Relaxed structures from a DFT study of randomly placed C atoms on Si sites in NiSi (Pnma); 12.0 per 100 lattice sites, or 24% of the Si sites

They can include metastable forms, forms that only their symmetry keeps from distorting, and reference structures, such as a clean host or a free molecule. Many lattices were held, and may come from another functional. Learned potentials proposed many of the starting structures, and made any amorphous part.

A periodic cell (23 C, 96 Ni and 73 Si atoms), relaxed in PBEsol with the lattice free:
192
Lattice="-0.0212 6.2944 -11.0744 -10.0093 -6.4094 -5.6247 -9.9869 6.4085 5.5856" pbc="T T T"
Ni -10.136 -0.967 -14.954
Si -11.566 0.75 -14.19
Si -8.343 2.275 -13.352
C -13.825 2.314 -13.134
Ni -4.871 3.773 -12.926
Ni -14.938 3.906 -12.782
Ni -10.114 3.673 -12.675
Ni -10.066 1.071 -12.416
Ni -12.611 1.101 -12.176
Ni -12.555 3.6 -12.193
Ni -7.414 3.933 -12.124
Ni -7.443 0.495 -12.049
Si -11.022 -0.844 -11.713
Si -11.06 5.521 -11.652
Si -5.899 2.316 -11.552
Si -15.928 5.524 -11.564
Si -5.844 5.533 -11.638
C -11.228 2.387 -11.504
Si -3.79 3.907 -10.79
Si -9.203 -2.424 -10.712
C -8.777 0.644 -10.737
Si -14.198 3.938 -10.566
Si -9.084 3.903 -10.623
Ni -7.402 -1.042 -10.107
Ni -12.645 -0.931 -10.1
Ni -10.023 1.915 -10.057
Ni -7.593 2.13 -10.104
Ni -7.542 5.599 -10.118
Ni -17.612 5.378 -10.04
Ni -12.429 5.157 -9.867
Ni -2.573 5.697 -9.936
Ni -12.359 2.659 -9.791
Ni -9.878 -0.509 -9.66
Ni -14.933 5.863 -9.559
Ni -5.031 2.448 -9.405
Ni -5.054 5.347 -9.398
Ni -10.059 5.485 -9.403
Ni -10.088 -3.993 -9.305
Ni -14.981 2.177 -9.347
C -11.226 3.943 -8.917
Si -11.686 7.092 -8.926
Si -11.26 -2.085 -8.788
Si -6.369 0.637 -8.79
Si -11.665 0.719 -8.836
Si -6.751 3.856 -8.829
Si -1.71 3.895 -8.775
Si -6.521 7.12 -8.784
Si -16.22 4.048 -8.704
Si -16.718 7.012 -8.71
C -8.218 8.87 -8.104
Si -8.323 -0.941 -7.97
Si -8.819 2.121 -8.032
C -13.615 2.151 -8.024
C -13.673 8.567 -7.911
Si -13.428 -0.902 -7.756
Si -3.331 2.295 -7.842
Si -18.488 5.396 -7.812
Si -13.507 5.434 -7.836
Si -8.344 5.574 -7.836
Si -3.467 5.588 -7.788
Ni -12.485 3.496 -7.357
Ni -10.051 4.028 -7.406
Ni -10.072 6.963 -7.273
Ni -10.009 10.401 -7.316
Ni -10.128 -5.318 -7.188
Ni -10.141 0.228 -7.154
Ni -15.048 1.011 -7.207
Ni -5.164 3.774 -7.157
Ni -15.023 6.997 -7.195
Ni -4.993 7.151 -7.197
Ni -12.454 9.858 -7.157
Ni -12.535 -2.939 -7.009
Ni -10.066 -2.49 -6.958
Ni -5.03 1.152 -6.988
Ni -12.612 1.014 -6.78
Ni -17.545 3.529 -6.789
Ni -12.604 7.32 -6.764
Ni -7.654 7.536 -6.807
Ni -7.445 0.817 -6.659
Ni -7.665 3.698 -6.671
Ni -7.602 10.309 -6.688
Ni -15.173 4.042 -6.616
Ni -7.504 -2.401 -6.496
Ni -2.556 3.973 -6.537
C -11.111 -4.011 -6.181
Si -10.812 2.297 -6.15
C -6.266 2.398 -6.197
Si -11.336 5.417 -6.174
Si -11.131 11.933 -6.065
Si -5.88 -0.784 -6.049
C -16.072 2.393 -5.971
Si -10.844 8.648 -5.991
C -15.944 5.622 -5.931
Si -1.204 2.307 -5.757
Si -5.967 8.743 -5.827
C -10.579 -0.95 -5.604
C -5.629 5.442 -5.626
Si -9.175 -5.631 -5.153
Si -13.746 -2.291 -5.152
Si -9.164 0.658 -5.16
Si -13.338 3.801 -5.229
Si -9.23 10.375 -5.163
Si -14.127 0.764 -5.1
C -8.752 3.916 -5.143
Si -4.34 4.003 -5.103
Si -4.284 6.926 -5.093
Si -14.209 7.083 -5.06
Si -9.067 7.085 -5.094
Si -3.785 0.83 -4.972
Si -9.142 -2.361 -4.942
Ni -7.392 5.453 -4.754
Ni -12.354 -4.097 -4.745
Ni -7.463 2.414 -4.695
Ni -7.615 -4.054 -4.49
Ni -7.531 -0.76 -4.453
Ni -12.259 -0.535 -4.517
Ni -17.445 2.613 -4.475
Ni -12.498 8.498 -4.424
Ni -12.313 1.969 -4.32
Ni -12.557 5.735 -4.345
Ni -7.61 8.948 -4.268
Ni -15.052 5.121 -4.196
Ni -9.88 5.103 -4.192
Ni -15.067 2.591 -4.103
Ni -9.819 2.517 -3.961
Ni -2.656 2.737 -4.031
Ni -15.008 -0.905 -3.852
Ni -5.03 -0.731 -3.851
Ni -10.035 -4.027 -3.743
Ni -5.002 2.339 -3.713
Ni -9.973 8.79 -3.727
Ni -10.066 -0.764 -3.627
Ni -5.155 5.531 -3.572
C -10.985 0.922 -3.485
Si -16.579 0.809 -3.368
C -16.403 3.928 -3.446
Si -11.688 -2.47 -3.309
Si -6.545 -2.438 -3.284
Si -1.615 0.776 -3.287
Si -11.609 3.922 -3.25
Si -6.68 0.891 -3.215
Si -6.697 3.872 -3.19
Si -11.184 6.959 -3.195
Si -6.733 7.174 -3.189
C -8.23 2.502 -2.598
Si -13.82 5.67 -2.353
C -8.55 8.807 -2.358
Si -13.271 -0.753 -2.292
Si -3.422 -0.768 -2.268
C -3.678 2.338 -2.335
Si -18.32 2.431 -2.279
Si -13.372 2.391 -2.299
Si -8.567 5.657 -2.281
Si -8.405 -0.735 -2.169
Ni -15.187 3.873 -1.917
Ni -14.944 0.786 -1.849
Ni -10.081 0.952 -1.811
Ni -9.828 3.767 -1.778
Ni -5.022 1.116 -1.596
Ni -5.013 3.708 -1.562
Ni -9.983 10.147 -1.645
Ni -9.816 7.522 -1.547
Ni -17.655 0.442 -1.299
Ni -2.557 1.004 -1.168
Ni -7.528 1.165 -1.156
Ni -7.423 3.817 -1.092
Ni -12.474 4.16 -1.104
Ni -12.404 6.884 -1.135
Ni -7.418 7.461 -1.006
Ni -12.813 0.841 -0.562
Si -15.989 2.263 -0.455
C -6.108 2.417 -0.522
Si -10.709 5.574 -0.488
Si -5.926 5.571 -0.48
Si -11.076 2.416 -0.342
C -14.618 0.883 0.116
Si -9.153 0.874 0.417
Si -9.064 3.925 0.407
Si -14.162 3.973 0.417
Si -4.181 0.912 0.547
Si -9.015 7.304 0.616
Ni -7.346 2.391 0.953
Ni -7.55 5.565 1.089
Ni -12.363 5.356 1.178
Ni -12.395 2.826 1.464
Ni -14.858 2.132 1.687
Ni -9.889 5.547 1.848
Ni -9.861 2.485 1.928
Ni -4.777 2.576 1.949
C -11.24 4.089 2.317
Si -6.652 3.967 2.382
C -8.328 5.435 3.083

A periodic cell (23 C, 96 Ni and 73 Si atoms), relaxed in PBEsol with the lattice free:
192
Lattice="-0.0257 0.0022 -11.1122 -9.9518 -9.6035 -0.0212 -9.9486 9.6 -0.0254" pbc="T T T"
C -4.288 3.999 -10.981
Si -9.183 -8.756 -10.706
Si -13.99 3.83 -10.715
C -8.837 7.274 -10.734
C -8.816 -5.68 -10.645
Si -9.103 -2.525 -10.59
Si -4.038 -2.469 -10.607
C -13.84 0.711 -10.57
Si -9.148 0.92 -10.624
Si -9.24 4.077 -10.622
Si -4.147 0.934 -10.524
Si -13.58 -2.508 -10.412
Ni -12.449 -6.811 -10.221
Ni -17.527 -0.969 -10.208
Ni -7.539 -7.072 -10.089
Ni -7.603 -0.78 -10.054
Ni -2.603 -0.764 -10.118
Ni -12.371 5.356 -10.075
Ni -7.498 -4.285 -10.038
Ni -7.462 2.742 -10.003
Ni -12.533 2.062 -9.863
Ni -7.39 5.324 -9.918
Ni -9.912 6.05 -9.858
Ni -12.43 -0.421 -9.822
Ni -9.973 -6.905 -9.569
Ni -9.87 -4.456 -9.561
Ni -14.935 2 -9.613
Ni -9.981 8.564 -9.635
Ni -14.86 -0.669 -9.542
Ni -4.995 2.793 -9.467
Ni -10.126 -0.821 -9.393
Ni -5.124 -0.781 -9.38
Ni -4.918 -4.095 -9.297
Ni -10.298 2.544 -9.311
Ni -14.869 -4.252 -9.22
Ni -12.155 -3.847 -9.089
Si -1.539 0.908 -9.099
C -11.181 0.824 -9.024
C -11.431 -5.63 -8.913
Si -16.462 -2.458 -8.868
Si -16.672 0.702 -8.876
Si -6.593 0.975 -8.897
Si -11.682 7.211 -8.876
Si -6.57 -2.491 -8.825
C -11.974 3.65 -8.77
C -11.723 -1.965 -8.693
C -6.481 3.996 -8.672
Si -6.257 -5.8 -8.638
Si -3.196 2.56 -8.007
Si -8.48 5.433 -7.954
Si -8.371 -7.121 -7.872
Si -8.419 -4 -7.892
Si -18.48 -0.947 -7.941
Si -3.542 -0.786 -7.886
Si -8.391 -0.735 -7.855
Si -8.574 2.574 -7.915
Si -12.954 5.188 -7.901
C -13.638 -4.045 -7.822
Si -13.263 -0.757 -7.766
Si -13.487 2.588 -7.79
Ni -9.943 -8.74 -7.562
Ni -10.105 -2.367 -7.453
Ni -10.097 -5.576 -7.429
Ni -14.824 -2.454 -7.374
Ni -14.97 0.764 -7.398
Ni -10.176 0.817 -7.433
Ni -4.963 1.127 -7.284
Ni -10.44 4.221 -7.297
Ni -10.061 6.855 -7.257
Ni -4.955 3.835 -7.174
Ni -4.97 -2.609 -7.134
Ni -12.481 -2.729 -6.938
Ni -14.864 4.444 -6.868
Ni -12.587 -5.283 -6.706
Ni -2.462 0.79 -6.729
Ni -7.335 1.05 -6.676
Ni -7.273 3.916 -6.694
Ni -7.467 7.114 -6.669
Ni -7.342 -5.526 -6.563
Ni -7.391 -2.416 -6.609
Ni -2.436 -2.244 -6.625
Ni -17.503 0.696 -6.59
C -11.628 5.549 -6.523
Ni -12.686 0.932 -6.371
Si -10.972 -7.178 -6.187
Si -0.81 -0.741 -6.181
Si -15.794 -0.863 -6.065
Si -11.129 -0.811 -6.087
Si -5.819 -0.733 -6.093
Si -15.74 2.378 -6.056
Si -15.719 -4.007 -6.024
Si -10.836 -3.98 -5.999
C -6.14 -3.873 -6.037
Si -10.915 2.408 -6
C -5.955 2.448 -6.05
Ni -12.679 3.839 -5.918
C -13.928 -5.377 -5.3
Si -9.054 0.858 -5.272
Si -9.115 4.088 -5.262
Si -9.107 -5.675 -5.153
Si -9.114 -2.272 -5.203
C -14.348 3.581 -5.165
Si -13.788 -2.314 -5.096
Si -4.128 0.937 -5.14
Si -9.227 7.15 -5.113
Si -3.996 -2.325 -4.999
C -18.566 0.717 -5.006
C -13.824 0.81 -4.851
Ni -12.145 5.888 -4.664
Ni -7.465 -3.97 -4.633
Ni -17.498 -0.911 -4.558
Ni -17.492 2.287 -4.588
Ni -7.395 2.482 -4.634
Ni -7.485 5.7 -4.604
Ni -7.493 -0.703 -4.539
Ni -5.013 -4.362 -4.376
Ni -12.52 -4.222 -4.444
Ni -2.389 -0.523 -4.384
Ni -2.367 2.146 -4.361
Ni -12.433 -0.399 -4.254
Ni -4.928 2.891 -4.295
Ni -12.392 2.04 -4.231
Ni -9.918 -7.582 -4.099
Ni -9.906 9.198 -4.075
Ni -14.856 -0.592 -3.968
Ni -14.824 -4.109 -3.92
Ni -10.003 -3.939 -3.934
Ni -14.841 2.196 -3.906
Ni -10.034 -0.657 -3.847
Ni -4.969 -0.705 -3.792
Ni -10 2.344 -3.816
Ni -9.745 5.566 -3.606
Si -11.589 -2.387 -3.388
C -1.339 0.809 -3.441
Si -11.537 4.071 -3.447
Si -6.613 -5.66 -3.28
Si -6.473 -2.423 -3.301
C -11.21 0.848 -3.3
Si -11.138 -5.767 -3.151
Si -16.442 -2.417 -3.249
Si -16.578 0.712 -3.193
Si -6.477 0.946 -3.243
Si -6.671 4.144 -3.23
Si -11.192 7.349 -3.221
Si -13.415 5.696 -2.743
C -13.415 -4.039 -2.523
Si -8.44 -4.04 -2.388
Si -3.415 2.416 -2.401
Si -8.438 -7.229 -2.338
Si -18.526 -0.947 -2.27
Si -8.341 -0.779 -2.311
Si -8.38 2.497 -2.317
Si -13.345 -0.89 -2.186
Si -3.273 -0.805 -2.24
Si -13.251 2.409 -2.184
C -8.464 5.521 -2.19
Ni -10.157 -8.673 -1.862
Ni -4.851 4.16 -1.878
Ni -14.829 -2.686 -1.79
Ni -9.945 -2.43 -1.766
Ni -10.087 0.799 -1.776
Ni -14.857 3.999 -1.846
Ni -4.891 -2.376 -1.689
Ni -14.868 0.736 -1.745
Ni -9.95 4.194 -1.653
Ni -4.903 0.822 -1.643
Ni -12.488 -2.805 -1.336
Ni -9.84 6.754 -1.327
Ni -12.542 -5.33 -1.208
Ni -12.357 4.329 -1.203
Ni -17.389 0.696 -1.067
Ni -7.477 4.229 -1.095
Ni -12.315 6.928 -1.089
Ni -10.102 -6.151 -0.971
Ni -7.543 -5.591 -1.036
Ni -7.43 -2.495 -1.049
Ni -7.432 0.915 -1.019
Ni -7.466 6.919 -1.014
C -11.73 -7.025 -0.92
Ni -2.494 0.884 -0.924
Ni -12.542 0.755 -0.836
Si -0.961 -0.845 -0.613
Si -15.844 2.369 -0.579
Si -15.752 -0.99 -0.535
Si -11.061 -0.958 -0.503
Si -11.028 2.489 -0.518
Si -5.808 2.605 -0.516
Si -5.796 -4.046 -0.407
Si -5.919 -0.801 -0.438
C -11.026 5.478 -0.365
Si -10.977 -3.99 -0.273
Si -15.565 -4.114 -0.239

A periodic cell (23 C, 96 Ni and 73 Si atoms), relaxed in PBEsol with the lattice free:
192
Lattice="4.9796 0.0487 -11.1324 10.0452 6.3725 5.5758 4.9478 -12.6694 0.0447" pbc="T T T"
Si 6.14 -2.283 -10.746
Ni 7.67 -7.452 -10.212
Ni 7.35 -4.05 -9.997
Ni 10.522 -10.902 -9.518
Ni 9.768 -3.961 -9.469
Ni 5.147 -0.599 -9.172
Ni 9.853 -7.359 -9.131
Si 8.202 -2.174 -9.029
Si 8.33 -5.663 -8.794
Si 8.294 1.091 -8.766
C 8.339 -8.628 -8.585
Si 6.656 -7.339 -7.983
Si 11.402 -3.971 -7.985
C 11.619 -10.381 -7.922
Si 11.522 -0.707 -7.937
Si 6.514 -3.898 -7.769
Si 11.57 -7.115 -7.739
Ni 9.946 -9.421 -7.638
C 6.301 -0.514 -7.641
Ni 9.876 -2.282 -7.441
Ni 10.088 0.994 -7.387
Ni 14.87 -8.62 -7.348
Ni 9.936 -5.573 -7.209
Ni 14.896 -5.1 -6.968
Ni 7.453 -1.879 -6.909
Ni 5.027 -1.818 -6.944
Ni 4.823 0.75 -6.939
Ni 12.285 -8.944 -6.669
Ni 7.341 0.879 -6.696
Ni 12.605 0.926 -6.712
Ni 12.682 4.212 -6.657
Ni 7.879 -8.649 -6.578
Ni 7.575 -5.749 -6.582
Ni 12.334 -2.427 -6.559
Ni 12.477 -5.298 -6.501
Si 14.253 2.511 -6.152
Si 8.761 -3.781 -6.081
C 13.747 -3.804 -6.092
Si 9.152 -0.621 -6.067
Si 13.937 -7.046 -5.997
Si 13.979 -0.803 -5.979
Si 9.12 2.42 -5.972
C 3.814 -0.676 -5.912
C 9.202 -10.157 -5.821
Si 14.307 5.716 -5.788
C 9.223 -6.862 -5.651
Si 10.335 -8.452 -5.545
Si 15.939 -2.403 -5.289
Si 5.994 -8.627 -5.247
Si 10.934 4.114 -5.245
Si 5.832 -5.572 -5.082
Si 10.674 -5.461 -5.074
C 11.066 -2.302 -5.09
Si 15.959 0.618 -5.062
Si 11.039 0.813 -5.06
Si 6.472 -2.511 -5.022
Si 15.9 -5.324 -4.896
Si 5.815 0.787 -4.935
Ni 7.585 -10.216 -4.646
Ni 12.569 2.551 -4.577
Ni 12.27 -7.064 -4.49
Ni 12.588 -3.608 -4.49
Ni 7.568 -6.973 -4.438
Ni 17.477 -7.02 -4.41
Ni 2.652 -1.073 -4.37
Ni 7.555 -0.592 -4.4
Ni 7.572 2.134 -4.405
Ni 17.554 -3.656 -4.258
Ni 12.455 -1.101 -4.297
Ni 7.603 -4.369 -4.153
Ni 10.083 -3.56 -4.084
Ni 10.055 -1.049 -4.02
Ni 9.985 -10.084 -3.861
Ni 4.947 -3.743 -3.9
Ni 5.022 -1.065 -3.867
Ni 15.016 2.352 -3.933
Ni 10.04 2.549 -3.853
Ni 4.888 -7.276 -3.764
Ni 14.865 -7.08 -3.794
Ni 14.873 -0.981 -3.801
Ni 14.942 -3.649 -3.668
Ni 9.813 -6.995 -3.646
Si 3.476 0.784 -3.405
C 3.666 -2.393 -3.319
Si 13.396 0.786 -3.304
Si 13.241 -8.684 -3.238
Si 13.325 -5.398 -3.25
C 13.527 -2.358 -3.228
Si 13.671 4.083 -3.173
Si 8.377 -8.71 -3.094
Si 18.419 -5.369 -3.078
Si 8.402 -2.417 -3.111
Si 8.883 0.716 -3.009
C 8.211 -5.731 -2.881
C 1.494 -0.689 -2.605
Si 6.594 -10.273 -2.362
Si 11.734 2.596 -2.387
Si 6.65 -7.071 -2.335
Si 16.528 -7.121 -2.311
Si 11.511 -3.745 -2.339
Si 6.731 2.298 -2.315
Si 11.482 -7.005 -2.245
Si 6.44 -4.12 -2.218
Si 6.617 -0.764 -2.243
Si 16.654 -3.803 -2.108
Si 11.144 -0.642 -2.061
Ni 4.938 -2.434 -1.786
Ni 5.035 0.923 -1.773
Ni 4.896 -8.686 -1.677
Ni 15.026 -5.429 -1.727
Ni 9.762 -5.256 -1.716
Ni 14.781 -2.218 -1.712
Ni 2.551 -2.046 -1.734
Ni 15.08 0.712 -1.713
Ni 9.938 3.925 -1.674
Ni 10.07 -8.857 -1.553
Ni 4.884 -5.89 -1.54
Ni 2.446 0.553 -1.344
Ni 10.15 1.42 -1.181
Ni 12.587 0.936 -1.149
Ni 7.463 -8.665 -0.955
Ni 12.458 -5.373 -1.03
Ni 7.532 -2.497 -0.959
Ni 12.698 4.163 -0.987
Ni 12.455 -8.65 -0.937
Ni 7.502 -5.561 -0.883
Ni 9.913 -2.382 -0.918
Ni 7.805 0.733 -0.919
Ni 12.346 -2.283 -0.843
Ni 17.321 -5.678 -0.722
C 3.867 -7.246 -0.6
Si 3.841 -4.034 -0.561
Si 9.123 -7.15 -0.474
C 8.683 -0.947 -0.464
Si 4.107 -0.723 -0.499
Si 14.238 2.51 -0.542
Si 14.09 -6.973 -0.397
Si 14.107 -3.883 -0.396
C 8.917 2.607 -0.408
Si 8.752 -10.43 -0.327
C 8.882 -4.046 -0.321
Si 13.925 -0.706 -0.257
C 5.769 -12.113 0.122
C 15.65 -5.349 0.249
C 10.997 -8.637 0.347
Si 5.766 -2.411 0.443
Si 5.928 0.943 0.434
Si 10.871 4.066 0.422
Si 5.749 -8.805 0.534
Si 10.786 -5.434 0.465
Si 5.753 -5.788 0.603
C 11.117 -2.338 0.635
Si 11.372 0.647 0.701
Ni 2.355 -0.388 0.895
Ni 7.545 2.574 0.93
Ni 12.348 -7.077 1.036
Ni 7.439 -4.069 1.014
Ni 7.471 -0.82 0.959
Ni 7.506 -7.258 1.236
Ni 12.477 -3.71 1.193
Ni 12.603 2.672 1.175
Ni 9.977 2.267 1.417
Ni 7.575 -9.721 1.519
Ni 9.929 -3.645 1.467
Ni 9.992 -7.361 1.604
Ni 15.184 -6.727 1.643
Ni 12.47 -1.236 1.573
Ni 5.095 2.782 1.57
Ni 14.971 -3.911 1.702
Ni 4.855 -0.662 1.663
Ni 10.092 -1.039 1.754
Si 8.422 0.784 2.226
C 8.682 -8.518 2.326
Si 13.49 0.843 2.266
Si 8.611 4.132 2.255
Si 8.555 -5.547 2.374
Si 13.343 -5.493 2.368
C 13.722 -2.476 2.404
Si 8.225 -2.404 2.365
Si 11.507 2.37 3.238
Si 6.731 2.546 3.154
Si 11.447 -6.967 3.276
Si 11.611 -3.92 3.269
C 11.244 -0.862 3.258
Ni 15.117 -5.609 3.798
Ni 10.098 0.624 3.766
Ni 10.216 4.299 3.785
Ni 9.885 -2.581 3.9
Ni 12.519 -1.972 4.083
Ni 12.498 0.474 4.4
Ni 12.546 -5.523 4.634
Si 14.226 -4.075 5.292
